Relaxed structures from a DFT study of interstitial O in amorphous In2O3

They can include metastable forms and reference structures, such as a clean host or a free molecule. Learned potentials proposed many of the starting structures, and made any amorphous part.

A periodic cell (In72O109), relaxed in r2SCAN:
181
Lattice="13.4645 0 0 0 13.4645 0 0 0 13.4645" pbc="T T T"
O 8.378 1.681 0.235
O 2.861 2.014 0.248
In 13.372 6.659 0.196
In 7.09 0.008 0.261
In 0.807 0.614 0.349
In 7.819 5.15 0.297
In 10.373 1.04 0.421
O 4.288 7.78 0.393
In 4.82 2.966 0.475
In 3.877 13.447 0.517
In 10.428 7.781 0.593
O 5.558 11.96 0.61
In 8.855 10.653 0.737
O 11.497 5.957 0.761
O 12.499 8.548 0.77
In 3.171 6.094 0.869
In 6.354 7.846 0.914
O 2.043 12.509 0.956
O 12.271 0.362 1.101
O 11.381 2.946 1.116
O 8.597 7.019 1.237
O 9.865 12.527 1.232
O 6.332 5.889 1.733
O 13.067 11.009 1.703
O 2.111 9.278 1.843
O 10.184 9.514 1.833
O 3.661 4.238 1.938
In 0.898 3.93 2.002
O 1.223 6.03 1.956
O 8.815 4.396 2.133
O 0.792 1.83 2.184
O 6.019 3.025 2.248
O 7.186 0.439 2.334
In 10.933 4.679 2.254
In 8.101 2.482 2.415
In 11.664 12.301 2.45
O 4.063 0.76 2.479
O 5.79 9.102 2.506
In 5.861 11.185 2.592
In 1.681 11.259 2.584
O 7.959 11.091 2.705
O 9.939 1.382 2.784
In 12.158 1.796 2.847
In 12.519 9.217 2.79
O 2.777 3.737 3.019
In 3.836 8.861 3.04
O 3.758 6.701 3.052
In 8.393 6.332 3.239
O 3.785 11.03 3.188
In 5.253 5.064 3.259
In 8.842 13.012 3.252
O 12.661 3.842 3.365
In 2.394 1.431 3.568
In 5.672 1.287 3.69
O 10.413 5.96 3.788
In 1.808 6.833 3.835
O 12.424 0.096 3.936
In 9.299 9.778 3.902
O 10.383 11.674 4.001
O 1.884 12.877 4.049
O 0.004 7.803 4.059
O 8.123 8.15 4.22
O 0.233 10.723 4.253
O 5.869 12.498 4.307
O 11.153 8.984 4.362
O 7.378 2.283 4.507
O 6.9 5.792 4.6
O 2.639 8.711 4.809
In 3.778 12.308 4.871
O 1.652 2.741 4.997
O 4.897 3.97 4.977
In 11.599 7.105 5.089
O 4.171 0.944 5.207
In 13.445 3.827 5.404
O 1.609 5.484 5.423
In 0.133 12.614 5.36
O 8.557 13.191 5.379
O 5.647 9.859 5.537
In 6.713 8.017 5.694
In 6.877 4.059 5.774
In 0.655 9.344 5.753
In 3.087 3.973 5.927
In 6.86 11.585 5.899
O 8.626 10.541 5.996
In 10.252 12.104 6.098
O 12.411 5.431 6.162
In 8.409 1.538 6.344
O 11.917 2.662 6.267
O 8.888 3.552 6.408
O 1.195 0.467 6.591
O 4.956 7.284 6.582
In 3.895 9.168 6.587
O 10.053 6.537 6.738
O 12.856 7.955 6.733
O 3.441 11.486 6.743
In 10.694 4.356 6.752
O 11.982 13.077 6.799
O 6.555 2.283 7.148
In 4.797 1.112 7.195
In 1.2 6.511 7.237
O 1.953 8.501 7.335
O 0.544 10.989 7.271
O 3.731 2.821 7.495
O 10.815 10.714 7.521
In 13.077 1.448 7.609
O 7.684 8.329 7.572
O 6.195 12.706 7.568
O 6.876 5.17 7.664
O 2.94 5.392 7.82
O 0.737 3.354 8.018
In 1.946 12.643 8.014
O 8.98 0.629 8.134
In 8.475 6.531 8.112
In 9.065 9.807 8.1
In 11.621 7.073 8.176
In 4.928 6.041 8.256
O 4.63 9.619 8.509
In 12.288 11.707 8.571
O 3.797 0.119 8.759
O 10.949 5.035 8.768
In 4.669 11.623 8.757
In 6.812 3.354 8.941
O 0.019 6.34 8.951
In 1.23 9.589 9.008
In 2.706 3.625 9.082
O 10.282 8.302 9.193
O 0.256 13.314 9.152
O 12.041 2.129 9.381
In 7.42 13.177 9.372
In 12.914 4.206 9.453
O 8.53 11.276 9.535
O 5.107 4.312 9.642
O 2.447 11.243 9.557
In 10.109 1.414 9.742
O 12.81 9.993 9.802
O 8.743 3.192 9.902
O 6.391 1.606 10.092
O 8.319 6.243 10.132
O 11.165 12.864 10.063
O 4.888 6.837 10.167
O 2.308 8.259 10.191
In 4.392 8.784 10.383
O 5.743 12.302 10.507
O 1.41 4.612 10.589
O 3.153 2.4 10.672
In 9.857 4.933 10.701
In 4.539 0.842 10.805
In 1.135 6.709 10.829
O 6.457 9.289 10.762
In 12.792 0.542 10.929
In 11.425 8.79 10.938
O 8.674 0.465 11.01
O 11.858 4.606 11.209
In 9.638 11.954 11.183
In 7.849 7.941 11.43
In 5.328 5.307 11.516
O 12.797 7.38 11.648
In 2.104 11.62 11.594
In 7.87 2.469 11.786
O 11.078 1.573 11.964
O 3.966 10.156 11.998
O 3.278 13.179 11.986
O 9.839 7.908 12.06
O 0.357 1.937 12.19
In 2.077 3.316 12.218
O 10.906 10.553 12.225
In 6.086 10.82 12.154
O 0.168 12.55 12.25
O 1.132 9.98 12.366
O 9.146 4.166 12.491
O 6.722 6.583 12.551
In 12.204 3.318 12.712
O 6.406 3.787 12.65
O 8.019 11.882 12.656
O 3.782 4.67 12.828
O 1.839 7.004 12.875
O 5.489 1.124 12.954
In 12.827 10.678 13.103
In 2.673 8.971 13.277
O 7.361 9.387 13.349
O 0.508 4.358 13.455

A periodic cell (In72O109), relaxed in HSE06:
181
Lattice="13.4645 0 0 0 13.4645 0 0 0 13.4645" pbc="T T T"
O 8.371 1.668 0.221
O 2.888 2.038 0.236
In 13.348 6.675 0.202
In 7.075 0.01 0.266
In 0.782 0.606 0.341
In 7.791 5.155 0.3
In 10.355 1.035 0.424
O 4.261 7.771 0.373
In 3.872 0.013 0.518
In 4.826 2.988 0.473
In 10.395 7.795 0.609
O 5.549 11.974 0.63
O 11.479 5.987 0.77
O 12.479 8.553 0.792
In 8.78 10.661 0.769
In 3.163 6.09 0.87
In 6.31 7.838 0.911
O 2.041 12.55 0.977
O 12.253 0.352 1.093
O 11.378 2.944 1.093
O 9.848 12.524 1.245
O 8.564 7.008 1.265
O 6.229 5.86 1.636
O 13.059 11.015 1.714
O 2.12 9.319 1.839
O 10.114 9.517 1.811
In 0.877 3.927 1.978
O 3.666 4.247 1.958
O 1.215 6.018 1.958
O 8.807 4.389 2.12
O 0.781 1.829 2.16
O 6.016 3.01 2.245
In 10.92 4.671 2.22
O 7.196 0.444 2.333
In 8.091 2.485 2.423
In 11.643 12.293 2.44
O 4.052 0.764 2.49
O 5.744 9.1 2.507
In 5.836 11.175 2.598
In 1.692 11.287 2.589
O 7.933 11.095 2.737
O 9.929 1.384 2.77
In 12.148 1.782 2.817
In 12.575 9.211 2.794
O 2.763 3.736 2.957
O 3.739 6.71 3.046
In 3.802 8.865 3.057
In 5.267 5.072 3.249
O 3.773 11.031 3.227
O 12.648 3.816 3.337
In 8.441 6.343 3.263
In 8.838 13.014 3.252
In 2.379 1.442 3.539
In 5.673 1.268 3.679
O 10.441 5.958 3.759
In 1.811 6.798 3.846
O 12.422 0.089 3.907
In 9.303 9.771 3.892
O 10.374 11.665 3.994
O 0.037 7.805 4.059
O 1.888 12.899 4.051
O 8.13 8.146 4.264
O 11.157 8.948 4.298
O 0.265 10.722 4.271
O 5.864 12.491 4.305
O 7.357 2.27 4.51
O 6.937 5.721 4.521
O 2.654 8.688 4.841
In 3.774 12.328 4.884
O 1.65 2.741 4.983
O 4.886 4.037 4.995
In 11.625 7.095 5.068
O 4.2 0.945 5.219
In 0.13 12.627 5.342
In 13.435 3.813 5.365
O 1.609 5.475 5.447
O 8.582 13.206 5.378
O 5.656 9.897 5.594
In 6.882 4.054 5.76
In 6.747 8.111 5.752
In 0.679 9.339 5.768
In 3.082 3.953 5.926
In 6.872 11.619 5.901
O 8.619 10.554 5.999
O 12.385 5.401 6.099
In 10.26 12.095 6.08
In 8.393 1.537 6.35
O 11.951 2.662 6.288
O 8.906 3.534 6.376
O 1.178 0.448 6.6
O 5.021 7.318 6.624
In 3.906 9.171 6.608
O 10.071 6.525 6.746
O 12.878 7.923 6.711
O 3.441 11.501 6.745
In 10.703 4.339 6.751
O 11.986 13.059 6.776
O 6.548 2.293 7.15
In 4.793 1.123 7.204
In 1.24 6.516 7.256
O 0.557 10.972 7.281
O 1.966 8.5 7.354
O 3.713 2.818 7.499
O 10.817 10.731 7.512
In 13.079 1.437 7.621
O 7.741 8.341 7.604
O 6.202 12.711 7.576
O 6.904 5.164 7.65
O 2.963 5.385 7.827
In 1.941 12.632 8.01
O 8.947 0.648 8.145
O 0.738 3.319 8.075
In 8.49 6.521 8.098
In 9.101 9.819 8.123
In 11.639 7.061 8.164
In 4.951 6.025 8.258
O 4.598 9.642 8.533
In 12.3 11.695 8.563
O 3.799 0.12 8.755
O 10.972 5.016 8.756
In 4.673 11.638 8.754
In 6.825 3.338 8.941
O 0.028 6.325 8.937
In 1.247 9.594 9.021
In 2.679 3.617 9.078
O 0.248 13.305 9.145
O 10.35 8.32 9.185
O 12.024 2.106 9.382
In 7.421 13.169 9.389
In 12.909 4.197 9.46
O 8.547 11.275 9.547
O 5.167 4.329 9.645
O 2.436 11.258 9.566
In 10.106 1.387 9.738
O 12.83 9.99 9.788
O 8.738 3.175 9.907
O 6.391 1.599 10.104
O 8.396 6.275 10.115
O 11.166 12.855 10.053
O 4.872 6.832 10.159
O 2.298 8.256 10.21
In 4.395 8.776 10.386
O 5.747 12.292 10.502
O 1.409 4.62 10.598
O 3.174 2.423 10.668
In 9.854 4.896 10.686
In 4.538 0.85 10.809
In 1.125 6.708 10.84
O 6.457 9.274 10.784
In 12.787 0.524 10.921
In 11.441 8.803 10.942
O 8.683 0.455 11.007
O 11.838 4.558 11.204
In 9.647 11.952 11.19
In 7.854 7.935 11.424
In 5.32 5.314 11.518
O 12.787 7.374 11.648
In 2.12 11.624 11.594
In 7.858 2.474 11.791
O 11.093 1.54 11.981
O 3.967 10.14 11.995
O 3.302 13.169 11.99
O 9.817 8.012 12.089
O 0.373 1.919 12.179
In 2.086 3.317 12.213
O 10.972 10.586 12.179
In 6.073 10.813 12.157
O 0.185 12.559 12.246
O 1.145 10.013 12.398
O 9.1 4.185 12.473
O 6.73 6.585 12.527
O 6.39 3.787 12.642
In 12.223 3.278 12.696
O 8.012 11.881 12.665
O 3.773 4.685 12.822
O 1.808 7.01 12.894
O 5.488 1.128 12.965
In 12.839 10.704 13.111
In 2.665 8.968 13.279
O 0.495 4.343 13.445
O 7.293 9.406 13.39

A periodic cell (In72O109, charge -1, net moment 1 μB), relaxed in r2SCAN:
181
Lattice="13.4645 0 0 0 13.4645 0 0 0 13.4645" pbc="T T T"
O 0.6 4.31 0.092
O 2.743 1.943 0.212
In 7.083 0.077 0.261
In 13.44 6.461 0.337
In 0.844 0.75 0.371
O 8.475 1.677 0.387
In 7.76 5.125 0.364
In 10.505 1.012 0.535
In 4.776 3.015 0.495
O 11.486 5.585 0.518
O 4.191 7.913 0.623
O 5.578 11.969 0.624
O 12.336 13.348 0.636
In 3.852 13.435 0.601
In 10.423 7.562 0.738
In 8.88 10.625 0.725
In 3.318 6.015 0.903
In 6.327 7.807 0.954
O 1.973 12.521 0.98
O 12.415 8.055 1.15
O 11.555 2.734 1.27
O 9.851 12.521 1.287
O 5.951 5.737 1.425
O 8.471 6.961 1.35
O 13.033 10.845 1.651
O 10.136 9.426 1.828
O 3.457 4.126 1.93
O 2.012 9.209 1.915
O 1.331 5.97 2.037
In 1.305 3.818 2.121
O 6.008 2.986 2.244
O 8.884 4.353 2.165
O 7.194 0.415 2.343
O 0.821 1.761 2.314
In 11.058 4.599 2.274
In 11.67 12.201 2.388
In 8.13 2.453 2.496
O 3.98 0.773 2.566
O 5.889 9.006 2.635
In 5.912 11.107 2.564
In 1.664 11.205 2.566
O 7.995 11.047 2.728
O 10.019 1.332 2.918
In 3.857 8.785 2.943
In 12.583 9.142 2.863
O 3.841 10.961 3.107
In 12.211 1.872 3.248
In 5.153 4.905 3.165
O 3.796 6.645 3.155
O 12.857 3.997 3.285
In 8.848 12.99 3.274
In 8.488 6.256 3.363
O 10.559 6.177 3.531
In 5.65 1.23 3.724
O 12.678 13.387 3.685
In 2.335 1.209 3.841
In 1.846 6.838 3.877
In 9.337 9.726 3.872
O 10.402 11.652 3.998
O 1.966 12.659 4.146
O 0.052 7.768 4.201
O 0.228 10.626 4.223
O 5.918 12.468 4.255
O 6.818 5.652 4.356
O 8.247 8.062 4.395
O 11.195 9.02 4.448
O 7.366 2.2 4.494
O 1.903 3.123 4.501
O 2.698 8.73 4.818
In 3.896 12.147 4.894
O 4.842 3.9 4.979
In 11.594 7.119 5.13
O 4.209 0.821 5.332
In 0.109 12.484 5.337
O 12.327 2.235 5.368
In 0.096 3.936 5.37
O 8.604 13.228 5.423
O 1.636 5.551 5.551
O 5.656 10.002 5.612
In 6.823 4.071 5.709
In 6.795 8.259 5.786
In 0.692 9.293 5.762
O 8.882 3.807 5.928
In 6.948 11.705 5.899
In 3.111 4.008 6.032
O 12.217 5.328 6.022
O 8.616 10.503 6.021
In 10.24 12.022 6.081
In 8.676 1.7 6.278
O 1.154 0.529 6.394
O 5.075 7.345 6.571
In 3.909 9.177 6.591
O 11.965 13.01 6.71
In 10.579 4.41 6.81
O 10.062 6.693 6.799
O 12.909 7.888 6.803
O 3.409 11.415 6.761
O 10.793 2.273 7.026
O 6.676 2.391 7.076
O 0.534 11.006 7.201
In 4.94 1.148 7.344
In 12.905 1.459 7.372
In 1.28 6.537 7.361
O 1.991 8.513 7.375
O 3.582 2.716 7.538
O 0.396 3.461 7.57
O 10.816 10.723 7.584
O 6.168 12.665 7.574
O 6.947 5.19 7.681
O 7.673 8.404 7.727
O 3.077 5.41 7.871
In 1.947 12.727 7.891
O 8.875 0.697 8.14
In 8.487 6.581 8.155
In 9.095 9.835 8.228
In 5.071 6.137 8.254
In 11.626 7.182 8.269
O 4.604 9.568 8.553
In 12.312 11.738 8.571
O 3.737 0.071 8.735
In 4.625 11.59 8.744
O 10.937 5.134 8.776
In 6.911 3.292 8.961
O 0.028 6.343 9.003
In 1.253 9.611 9.022
O 0.226 13.389 8.951
In 3.101 3.73 9.257
In 7.384 13.173 9.347
O 12.13 2.166 9.399
In 12.96 4.197 9.358
O 10.354 8.398 9.369
O 2.423 11.276 9.504
O 6.078 1.441 9.559
In 10.135 1.467 9.613
O 5.202 4.295 9.636
O 8.572 11.347 9.592
O 12.846 10.047 9.809
O 8.807 3.276 9.93
O 11.211 13.006 10.104
O 8.388 6.344 10.186
O 4.893 6.79 10.199
O 2.271 8.254 10.251
In 4.39 8.741 10.433
O 1.478 4.575 10.476
O 5.74 12.25 10.506
O 3.143 2.33 10.739
In 9.975 5.093 10.73
In 12.926 0.704 10.78
In 4.541 0.774 10.826
O 6.449 9.295 10.81
In 1.098 6.685 10.897
O 8.603 0.578 10.959
In 11.528 8.908 11.131
O 11.976 4.652 11.151
In 9.644 12.107 11.224
In 5.475 5.267 11.536
In 7.906 8.025 11.513
In 2.212 11.556 11.563
O 12.822 7.407 11.778
O 10.76 1.889 12.048
In 8.447 2.581 11.973
O 3.909 10.072 12.038
O 0.463 12.771 11.967
O 3.459 13.029 12.057
O 0.201 2.055 12.21
In 2.014 3.326 12.215
O 9.871 8.066 12.236
In 6.047 10.842 12.187
O 10.993 10.757 12.233
O 1.019 10.121 12.483
O 6.595 3.721 12.58
O 9.312 4.423 12.581
O 6.758 6.629 12.551
O 3.843 4.614 12.727
O 8.037 11.924 12.684
In 12.102 3.511 12.832
O 1.882 6.919 12.911
O 5.433 1.164 13.022
In 12.862 11.333 13.059
In 2.498 8.937 13.318
O 7.304 9.411 13.404

A periodic cell (In72O109, charge -1, net moment 1 μB), relaxed in HSE06:
181
Lattice="13.4645 0 0 0 13.4645 0 0 0 13.4645" pbc="T T T"
O 0.589 4.309 0.071
O 2.735 1.943 0.196
In 7.072 0.08 0.275
In 13.413 6.476 0.33
In 0.832 0.75 0.354
O 8.461 1.669 0.39
In 7.765 5.141 0.366
In 10.491 1.021 0.543
In 4.773 3.024 0.503
O 11.475 5.61 0.521
O 4.184 7.851 0.537
O 5.574 11.981 0.638
O 12.322 13.349 0.618
In 3.852 13.453 0.587
In 10.411 7.6 0.715
In 8.807 10.635 0.761
In 3.278 6.01 0.894
In 6.288 7.806 0.933
O 1.98 12.559 1.003
O 12.395 8.055 1.175
O 11.55 2.74 1.253
O 8.487 6.966 1.344
O 9.84 12.526 1.292
O 5.982 5.753 1.442
O 13.034 10.852 1.657
O 10.087 9.443 1.808
O 3.438 4.138 1.923
O 2.061 9.25 1.895
O 1.309 5.972 2.037
In 1.27 3.834 2.089
O 8.888 4.343 2.141
O 0.814 1.781 2.281
O 5.992 2.989 2.257
In 11.05 4.607 2.257
O 7.206 0.428 2.355
In 11.655 12.197 2.363
O 4.005 0.791 2.549
In 8.12 2.466 2.498
O 5.826 9.034 2.581
In 5.883 11.122 2.576
In 1.679 11.228 2.566
O 7.967 11.063 2.751
O 10.016 1.339 2.902
In 12.62 9.148 2.87
In 3.834 8.799 2.987
O 3.777 6.658 3.131
In 12.207 1.868 3.235
In 5.154 4.917 3.158
O 3.828 10.974 3.162
O 12.847 3.988 3.265
In 8.482 6.276 3.345
In 8.855 13 3.277
O 10.531 6.119 3.579
O 12.667 13.378 3.648
In 2.344 1.236 3.748
In 5.667 1.226 3.725
In 1.847 6.805 3.889
In 9.333 9.72 3.857
O 10.393 11.643 3.985
O 1.968 12.71 4.126
O 0.077 7.777 4.198
O 0.269 10.629 4.237
O 6.862 5.573 4.315
O 5.909 12.475 4.265
O 8.205 8.079 4.381
O 11.19 8.986 4.397
O 7.377 2.211 4.504
O 1.904 3.1 4.508
O 2.709 8.7 4.844
In 3.881 12.192 4.909
O 4.828 3.977 4.999
In 11.611 7.106 5.112
O 4.234 0.844 5.327
O 12.367 2.202 5.336
In 0.115 12.507 5.305
In 0.093 3.908 5.356
O 8.624 13.236 5.433
O 1.634 5.53 5.561
O 5.665 10.031 5.647
In 6.809 4.061 5.716
In 6.846 8.349 5.849
In 0.706 9.287 5.775
In 6.953 11.731 5.902
In 3.099 3.976 6.035
O 12.212 5.304 5.974
O 8.603 10.509 6.011
O 8.831 3.786 6.111
In 10.248 12.007 6.058
In 8.653 1.69 6.315
O 1.146 0.487 6.429
O 5.134 7.396 6.612
In 3.921 9.183 6.603
O 11.978 12.979 6.681
In 10.601 4.396 6.793
O 10.074 6.67 6.806
O 12.913 7.862 6.785
O 3.415 11.422 6.756
O 10.843 2.26 6.926
O 6.63 2.383 7.086
O 0.547 10.974 7.214
In 4.915 1.146 7.345
In 12.904 1.436 7.36
In 1.298 6.531 7.363
O 1.999 8.5 7.382
O 3.565 2.715 7.555
O 0.359 3.438 7.561
O 10.801 10.753 7.587
O 6.184 12.67 7.585
O 6.922 5.195 7.699
O 7.741 8.41 7.755
O 3.091 5.405 7.869
In 1.942 12.695 7.898
In 8.484 6.552 8.131
O 8.871 0.759 8.189
In 5.069 6.141 8.253
In 11.636 7.153 8.255
In 9.13 9.84 8.27
O 4.584 9.588 8.569
In 12.325 11.719 8.56
O 3.736 0.059 8.727
In 4.642 11.6 8.744
O 10.957 5.1 8.758
O 0.218 13.359 8.95
In 6.899 3.276 8.961
O 0.037 6.323 8.987
In 1.273 9.605 9.027
In 3.122 3.74 9.269
In 12.955 4.174 9.349
O 12.114 2.138 9.391
O 10.426 8.415 9.351
In 7.392 13.183 9.366
O 2.425 11.273 9.513
O 6.077 1.435 9.587
O 8.588 11.355 9.609
In 10.131 1.452 9.697
O 5.21 4.292 9.658
O 12.875 10.051 9.801
O 8.774 3.266 9.958
O 11.214 13.003 10.129
O 8.46 6.375 10.161
O 4.903 6.787 10.194
O 2.272 8.239 10.255
In 4.401 8.732 10.432
O 1.483 4.574 10.472
O 5.748 12.239 10.503
O 3.142 2.331 10.734
In 9.971 5.052 10.705
In 12.945 0.678 10.76
In 4.532 0.775 10.82
O 6.458 9.28 10.823
In 1.085 6.682 10.893
O 8.597 0.561 10.991
O 11.963 4.618 11.135
In 11.545 8.921 11.116
In 9.65 12.095 11.244
In 5.463 5.269 11.549
In 7.911 8.01 11.508
In 2.229 11.555 11.56
O 12.814 7.41 11.766
In 8.425 2.597 11.999
O 3.921 10.062 12.026
O 0.486 12.775 11.975
O 10.723 1.908 12.061
O 3.48 13.019 12.052
O 0.192 2.043 12.19
In 2.009 3.318 12.205
O 9.859 8.138 12.234
In 6.047 10.835 12.182
O 11.053 10.772 12.192
O 6.768 6.622 12.539
O 1.053 10.145 12.51
O 6.582 3.734 12.607
O 9.285 4.442 12.559
O 3.837 4.61 12.73
O 8.031 11.922 12.703
In 12.105 3.494 12.818
O 1.84 6.924 12.915
O 5.431 1.173 13.041
In 12.882 11.339 13.058
In 2.514 8.927 13.306
O 7.262 9.417 13.419

A periodic cell (In72O109, charge -2), relaxed in r2SCAN:
181
Lattice="13.4645 0 0 0 13.4645 0 0 0 13.4645" pbc="T T T"
O 0.591 4.336 0.061
O 2.72 1.96 0.23
In 7.064 0.09 0.267
In 7.788 5.105 0.337
In 13.457 6.475 0.328
In 0.821 0.783 0.393
O 8.475 1.668 0.386
In 4.813 3.044 0.47
O 11.495 5.589 0.486
In 10.525 1.029 0.628
O 4.199 7.93 0.614
O 5.554 11.982 0.624
In 3.829 13.46 0.608
In 10.418 7.574 0.73
In 8.884 10.633 0.722
O 12.35 13.354 0.7
In 3.353 6.024 0.888
In 6.345 7.808 0.931
O 1.954 12.539 0.987
O 12.417 8.065 1.126
O 11.598 2.767 1.311
O 8.47 6.951 1.329
O 9.879 12.505 1.321
O 5.939 5.73 1.389
O 13.028 10.86 1.686
O 10.124 9.423 1.829
O 3.472 4.131 1.913
O 2.007 9.209 1.919
O 1.369 5.995 2.005
In 1.321 3.833 2.09
O 8.908 4.35 2.137
O 6.013 2.981 2.238
O 7.185 0.418 2.343
In 11.086 4.631 2.269
O 0.819 1.789 2.351
In 8.13 2.463 2.509
In 11.678 12.209 2.466
O 3.956 0.778 2.585
O 5.885 9.018 2.601
In 5.907 11.111 2.557
In 1.672 11.215 2.571
O 7.991 11.047 2.732
O 10.017 1.337 2.91
In 3.868 8.78 2.934
In 12.612 9.126 2.852
O 3.831 10.957 3.113
In 5.174 4.898 3.158
O 3.814 6.639 3.157
In 12.226 1.939 3.324
O 12.918 4.099 3.263
In 8.503 6.281 3.345
In 8.844 12.981 3.26
O 10.574 6.232 3.488
In 5.637 1.226 3.725
O 12.661 13.438 3.742
In 2.319 1.225 3.884
In 1.857 6.835 3.867
In 9.355 9.739 3.886
O 10.386 11.672 4.074
O 0.055 7.75 4.198
O 0.251 10.623 4.223
O 5.886 12.47 4.245
O 1.953 12.669 4.159
O 6.874 5.57 4.3
O 8.211 8.089 4.365
O 11.228 9.055 4.418
O 7.355 2.182 4.499
O 1.932 3.152 4.529
O 2.713 8.716 4.81
In 3.879 12.148 4.902
O 4.88 3.906 4.99
In 11.551 7.157 5.153
In 0.12 4.028 5.342
O 4.2 0.824 5.355
O 12.207 2.461 5.39
In 0.082 12.459 5.354
O 8.522 13.204 5.363
O 1.663 5.582 5.574
O 5.651 10.017 5.616
In 6.889 4.042 5.694
In 0.725 9.283 5.748
O 8.967 3.752 5.878
In 6.913 8.369 5.904
In 6.917 11.726 5.905
In 3.152 4.031 6.042
O 12.156 5.367 6.069
O 8.542 10.454 6.074
In 10.124 12.068 6.193
In 8.638 1.624 6.326
O 1.096 0.557 6.377
O 5.154 7.364 6.564
In 3.94 9.155 6.58
In 10.771 4.034 6.739
O 10.094 7.229 6.747
O 11.925 13.014 6.703
O 13.011 7.883 6.827
O 3.366 11.416 6.763
O 6.715 2.356 7.091
O 0.518 11.013 7.185
In 12.808 1.476 7.311
In 4.942 1.136 7.369
O 10.533 2.096 7.4
In 1.312 6.562 7.397
O 2.041 8.532 7.374
O 0.322 3.474 7.536
O 3.614 2.736 7.557
O 7.002 5.146 7.645
O 10.788 10.725 7.608
O 6.082 12.634 7.574
O 3.13 5.436 7.879
O 7.677 8.286 7.863
In 1.912 12.768 7.885
O 8.825 0.246 8.007
In 8.655 6.437 8.057
In 5.172 6.175 8.249
In 11.635 7.179 8.223
In 9.14 9.715 8.271
O 10.579 5.244 8.575
O 4.603 9.56 8.556
In 12.304 11.734 8.573
O 3.697 0.085 8.749
In 4.553 11.582 8.744
In 6.922 3.265 8.975
O 13.457 6.271 8.998
In 1.248 9.63 8.99
O 0.204 13.376 8.953
In 3.185 3.772 9.277
In 10.097 1.362 9.351
O 12.174 2.167 9.427
In 13.067 4.126 9.397
O 10.433 8.375 9.439
In 7.355 13.037 9.354
O 6.081 1.391 9.535
O 2.405 11.29 9.506
O 5.263 4.314 9.635
O 8.553 11.191 9.688
O 12.867 10.068 9.823
O 8.813 3.194 9.898
O 8.344 6.334 10.135
O 11.197 13.005 10.065
O 4.849 6.771 10.199
O 2.245 8.253 10.216
In 4.365 8.732 10.434
O 1.51 4.578 10.473
O 5.704 12.217 10.515
In 9.915 5.056 10.636
In 12.885 0.715 10.789
In 4.541 0.766 10.826
O 3.192 2.365 10.752
O 6.404 9.262 10.847
O 8.646 0.555 10.861
In 1.093 6.69 10.889
O 11.917 4.636 11.048
In 11.556 8.922 11.16
In 9.654 12.098 11.215
In 7.925 8.009 11.436
In 5.514 5.279 11.538
In 2.179 11.572 11.566
O 12.831 7.396 11.789
In 8.584 2.508 11.947
O 3.876 10.079 12.03
O 0.435 12.796 11.981
O 10.785 1.869 12.146
O 3.427 13.051 12.058
O 0.192 2.083 12.211
In 2.019 3.324 12.217
In 6.041 10.825 12.205
O 9.856 8.122 12.25
O 11.01 10.781 12.251
O 9.345 4.407 12.533
O 6.795 6.637 12.54
O 1 10.142 12.512
O 6.62 3.717 12.573
O 3.856 4.623 12.707
O 8.038 11.958 12.693
In 12.061 3.552 12.814
O 1.902 6.931 12.888
O 5.413 1.17 13.02
In 12.854 11.37 13.105
In 2.491 8.948 13.321
O 7.296 9.442 13.416
